Relaxed structures from a DFT study of CoSi2 (Fm-3m); fluorite-type structure, in compression along [110]

They can include metastable forms, forms that only their symmetry keeps from distorting, and reference structures, such as a clean host or a free molecule. Many lattices were held, and may come from another functional.

The crystal (CoSi2), relaxed in r2SCAN with its compressive strain held at 0.8% and its other strains free:
{"group": "Immm", "cell": {"a": 3.727, "b": 3.758, "c": 5.339}, "sites": [["Co", "2a", 0, 0, 0], ["Si", "4j", 0, 0.5, 0.2486]]}

The crystal (CoSi2), relaxed in r2SCAN with its compressive strain held at 2% and its other strains free:
{"group": "Immm", "cell": {"a": 3.682, "b": 3.763, "c": 5.378}, "sites": [["Co", "2a", 0, 0, 0], ["Si", "4j", 0, 0.5, 0.2463]]}

The crystal (CoSi2), relaxed in r2SCAN with its compressive strain held at 4% and its other strains free:
{"group": "Immm", "cell": {"a": 3.606, "b": 3.774, "c": 5.451}, "sites": [["Co", "2a", 0, 0, 0], ["Si", "4j", 0, 0.5, 0.2419]]}

The crystal (CoSi2), relaxed in r2SCAN with its compressive strain held at 6% and its other strains free:
{"group": "Immm", "cell": {"a": 3.531, "b": 3.789, "c": 5.53}, "sites": [["Co", "2a", 0, 0, 0], ["Si", "4j", 0, 0.5, 0.2371]]}

The crystal (CoSi2), relaxed in r2SCAN with its compressive strain held at 8% and its other strains free:
{"group": "Immm", "cell": {"a": 3.456, "b": 3.805, "c": 5.607}, "sites": [["Co", "2a", 0, 0, 0], ["Si", "4j", 0, 0.5, 0.2324]]}

The crystal (CoSi2), relaxed in r2SCAN with its compressive strain held at 10% and its other strains free:
{"group": "Immm", "cell": {"a": 3.381, "b": 3.824, "c": 5.682}, "sites": [["Co", "2a", 0, 0, 0], ["Si", "4j", 0, 0.5, 0.2279]]}

The crystal (CoSi2), relaxed in r2SCAN with its compressive strain held at 12% and its other strains free:
{"group": "Immm", "cell": {"a": 3.306, "b": 3.85, "c": 5.738}, "sites": [["Co", "2a", 0, 0, 0], ["Si", "4j", 0, 0.5, 0.2238]]}

The crystal (CoSi2), relaxed in r2SCAN with its compressive strain held at 14% and its other strains free:
{"group": "Immm", "cell": {"a": 3.231, "b": 3.88, "c": 5.796}, "sites": [["Co", "2a", 0, 0, 0], ["Si", "4j", 0, 0.5, 0.2201]]}

The crystal (CoSi2), relaxed in r2SCAN with its compressive strain held at 16% and its other strains free:
{"group": "Immm", "cell": {"a": 3.156, "b": 3.908, "c": 5.833}, "sites": [["Co", "2a", 0, 0, 0], ["Si", "4j", 0, 0.5, 0.2169]]}

The crystal (CoSi2), relaxed in r2SCAN with its compressive strain held at 13% and its other strains free:
{"group": "Immm", "cell": {"a": 3.268, "b": 3.868, "c": 5.768}, "sites": [["Co", "2a", 0, 0, 0], ["Si", "4j", 0, 0.5, 0.2217]]}

The crystal (CoSi2), relaxed in r2SCAN with its compressive strain held at 12.5% and its other strains free:
{"group": "Immm", "cell": {"a": 3.287, "b": 3.86, "c": 5.755}, "sites": [["Co", "2a", 0, 0, 0], ["Si", "4j", 0, 0.5, 0.2227]]}

The crystal (CoSi2), relaxed in r2SCAN with its compressive strain held at 18% and its other strains free:
{"group": "Immm", "cell": {"a": 3.08, "b": 3.941, "c": 5.867}, "sites": [["Co", "2a", 0, 0, 0], ["Si", "4j", 0, 0.5, 0.2132]]}

The crystal (CoSi2), relaxed in r2SCAN with its compressive strain held at 22% and its other strains free:
{"group": "Immm", "cell": {"a": 2.93, "b": 4.043, "c": 5.929}, "sites": [["Co", "2a", 0, 0, 0], ["Si", "4j", 0, 0.5, 0.2066]]}

The crystal (CoSi2), relaxed in r2SCAN with its compressive strain held at 21% and its other strains free:
{"group": "Immm", "cell": {"a": 2.968, "b": 4.0, "c": 5.917}, "sites": [["Co", "2a", 0, 0, 0], ["Si", "4j", 0, 0.5, 0.2086]]}

The crystal (CoSi2), relaxed in r2SCAN with its compressive strain held at 20% and its other strains free:
{"group": "Immm", "cell": {"a": 3.005, "b": 3.973, "c": 5.9}, "sites": [["Co", "2a", 0, 0, 0], ["Si", "4j", 0, 0.5, 0.2103]]}

The crystal (CoSi2), relaxed in PBEsol with its compressive strain held at 0.8% and its other strains free:
{"group": "Immm", "cell": {"a": 3.728, "b": 3.76, "c": 5.34}, "sites": [["Co", "2a", 0, 0, 0], ["Si", "4j", 0, 0.5, 0.2487]]}

The crystal (CoSi2), relaxed in PBEsol with its compressive strain held at 2% and its other strains free:
{"group": "Immm", "cell": {"a": 3.683, "b": 3.765, "c": 5.38}, "sites": [["Co", "2a", 0, 0, 0], ["Si", "4j", 0, 0.5, 0.2464]]}

The crystal (CoSi2), relaxed in PBEsol with its compressive strain held at 4% and its other strains free:
{"group": "Immm", "cell": {"a": 3.608, "b": 3.779, "c": 5.45}, "sites": [["Co", "2a", 0, 0, 0], ["Si", "4j", 0, 0.5, 0.242]]}

The crystal (CoSi2), relaxed in PBEsol with its compressive strain held at 6% and its other strains free:
{"group": "Immm", "cell": {"a": 3.533, "b": 3.795, "c": 5.528}, "sites": [["Co", "2a", 0, 0, 0], ["Si", "4j", 0, 0.5, 0.2372]]}

The crystal (CoSi2), relaxed in PBEsol with its compressive strain held at 8% and its other strains free:
{"group": "Immm", "cell": {"a": 3.458, "b": 3.813, "c": 5.605}, "sites": [["Co", "2a", 0, 0, 0], ["Si", "4j", 0, 0.5, 0.2326]]}

The crystal (CoSi2), relaxed in PBEsol with its compressive strain held at 10% and its other strains free:
{"group": "Immm", "cell": {"a": 3.382, "b": 3.834, "c": 5.678}, "sites": [["Co", "2a", 0, 0, 0], ["Si", "4j", 0, 0.5, 0.228]]}

The crystal (CoSi2), relaxed in PBEsol with its compressive strain held at 12% and its other strains free:
{"group": "Immm", "cell": {"a": 3.307, "b": 3.866, "c": 5.735}, "sites": [["Co", "2a", 0, 0, 0], ["Si", "4j", 0, 0.5, 0.2238]]}

The crystal (CoSi2), relaxed in PBEsol with its compressive strain held at 14% and its other strains free:
{"group": "Immm", "cell": {"a": 3.232, "b": 3.894, "c": 5.79}, "sites": [["Co", "2a", 0, 0, 0], ["Si", "4j", 0, 0.5, 0.2201]]}

The crystal (CoSi2), relaxed in PBEsol with its compressive strain held at 16% and its other strains free:
{"group": "Immm", "cell": {"a": 3.157, "b": 3.921, "c": 5.832}, "sites": [["Co", "2a", 0, 0, 0], ["Si", "4j", 0, 0.5, 0.2166]]}

The crystal (CoSi2), relaxed in PBEsol with its compressive strain held at 18% and its other strains free:
{"group": "Immm", "cell": {"a": 3.082, "b": 3.954, "c": 5.867}, "sites": [["Co", "2a", 0, 0, 0], ["Si", "4j", 0, 0.5, 0.213]]}

The crystal (CoSi2), relaxed in PBEsol with its compressive strain held at 22% and its other strains free:
{"group": "Immm", "cell": {"a": 2.931, "b": 4.122, "c": 5.905}, "sites": [["Co", "2a", 0, 0, 0], ["Si", "4j", 0, 0.5, 0.2046]]}

The crystal (CoSi2), relaxed in PBEsol with its compressive strain held at 21% and its other strains free:
{"group": "Immm", "cell": {"a": 2.969, "b": 4.062, "c": 5.906}, "sites": [["Co", "2a", 0, 0, 0], ["Si", "4j", 0, 0.5, 0.2071]]}

The crystal (CoSi2), relaxed in PBEsol with its compressive strain held at 20.5% and its other strains free:
{"group": "Immm", "cell": {"a": 2.988, "b": 4.021, "c": 5.911}, "sites": [["Co", "2a", 0, 0, 0], ["Si", "4j", 0, 0.5, 0.2085]]}

The crystal (CoSi2), relaxed in PBEsol with its compressive strain held at 20% and its other strains free:
{"group": "Immm", "cell": {"a": 3.007, "b": 3.999, "c": 5.905}, "sites": [["Co", "2a", 0, 0, 0], ["Si", "4j", 0, 0.5, 0.2097]]}

The crystal (CoSi2), relaxed in PBEsol with its compressive strain held at 13% and its other strains free:
{"group": "Immm", "cell": {"a": 3.27, "b": 3.883, "c": 5.763}, "sites": [["Co", "2a", 0, 0, 0], ["Si", "4j", 0, 0.5, 0.2218]]}

The crystal (CoSi2), relaxed in PBEsol with its compressive strain held at 19% and its other strains free:
{"group": "Immm", "cell": {"a": 3.044, "b": 3.97, "c": 5.887}, "sites": [["Co", "2a", 0, 0, 0], ["Si", "4j", 0, 0.5, 0.2116]]}

The crystal (CoSi2), relaxed in RPBE with its compressive strain held at 0.8% and its other strains free:
{"group": "Immm", "cell": {"a": 3.778, "b": 3.81, "c": 5.413}, "sites": [["Co", "2a", 0, 0, 0], ["Si", "4j", 0, 0.5, 0.2487]]}

The crystal (CoSi2), relaxed in RPBE with its compressive strain held at 2% and its other strains free:
{"group": "Immm", "cell": {"a": 3.732, "b": 3.814, "c": 5.455}, "sites": [["Co", "2a", 0, 0, 0], ["Si", "4j", 0, 0.5, 0.2463]]}

The crystal (CoSi2), relaxed in RPBE with its compressive strain held at 4% and its other strains free:
{"group": "Immm", "cell": {"a": 3.656, "b": 3.824, "c": 5.532}, "sites": [["Co", "2a", 0, 0, 0], ["Si", "4j", 0, 0.5, 0.2418]]}

The crystal (CoSi2), relaxed in RPBE with its compressive strain held at 6% and its other strains free:
{"group": "Immm", "cell": {"a": 3.58, "b": 3.84, "c": 5.612}, "sites": [["Co", "2a", 0, 0, 0], ["Si", "4j", 0, 0.5, 0.237]]}

The crystal (CoSi2), relaxed in RPBE with its compressive strain held at 8% and its other strains free:
{"group": "Immm", "cell": {"a": 3.504, "b": 3.857, "c": 5.691}, "sites": [["Co", "2a", 0, 0, 0], ["Si", "4j", 0, 0.5, 0.2324]]}

The crystal (CoSi2), relaxed in RPBE with its compressive strain held at 10% and its other strains free:
{"group": "Immm", "cell": {"a": 3.428, "b": 3.878, "c": 5.766}, "sites": [["Co", "2a", 0, 0, 0], ["Si", "4j", 0, 0.5, 0.2279]]}

The crystal (CoSi2), relaxed in RPBE with its compressive strain held at 12% and its other strains free:
{"group": "Immm", "cell": {"a": 3.351, "b": 3.914, "c": 5.819}, "sites": [["Co", "2a", 0, 0, 0], ["Si", "4j", 0, 0.5, 0.2236]]}

The crystal (CoSi2), relaxed in RPBE with its compressive strain held at 14% and its other strains free:
{"group": "Immm", "cell": {"a": 3.275, "b": 3.941, "c": 5.871}, "sites": [["Co", "2a", 0, 0, 0], ["Si", "4j", 0, 0.5, 0.2199]]}

The crystal (CoSi2), relaxed in RPBE with its compressive strain held at 16% and its other strains free:
{"group": "Immm", "cell": {"a": 3.199, "b": 3.965, "c": 5.911}, "sites": [["Co", "2a", 0, 0, 0], ["Si", "4j", 0, 0.5, 0.2166]]}

The crystal (CoSi2), relaxed in RPBE with its compressive strain held at 18% and its other strains free:
{"group": "Immm", "cell": {"a": 3.123, "b": 4.005, "c": 5.939}, "sites": [["Co", "2a", 0, 0, 0], ["Si", "4j", 0, 0.5, 0.2129]]}

The crystal (CoSi2), relaxed in RPBE with its compressive strain held at 22% and its other strains free:
{"group": "Immm", "cell": {"a": 2.971, "b": 4.203, "c": 5.965}, "sites": [["Co", "2a", 0, 0, 0], ["Si", "4j", 0, 0.5, 0.2039]]}

The crystal (CoSi2), relaxed in RPBE with its compressive strain held at 21% and its other strains free:
{"group": "Immm", "cell": {"a": 3.009, "b": 4.144, "c": 5.959}, "sites": [["Co", "2a", 0, 0, 0], ["Si", "4j", 0, 0.5, 0.2063]]}

The crystal (CoSi2), relaxed in RPBE with its compressive strain held at 20.5% and its other strains free:
{"group": "Immm", "cell": {"a": 3.028, "b": 4.098, "c": 5.968}, "sites": [["Co", "2a", 0, 0, 0], ["Si", "4j", 0, 0.5, 0.208]]}

The crystal (CoSi2), relaxed in RPBE with its compressive strain held at 20% and its other strains free:
{"group": "Immm", "cell": {"a": 3.047, "b": 4.058, "c": 5.972}, "sites": [["Co", "2a", 0, 0, 0], ["Si", "4j", 0, 0.5, 0.2095]]}

The crystal (CoSi2), relaxed in RPBE with its compressive strain held at 19% and its other strains free:
{"group": "Immm", "cell": {"a": 3.085, "b": 4.021, "c": 5.959}, "sites": [["Co", "2a", 0, 0, 0], ["Si", "4j", 0, 0.5, 0.2115]]}
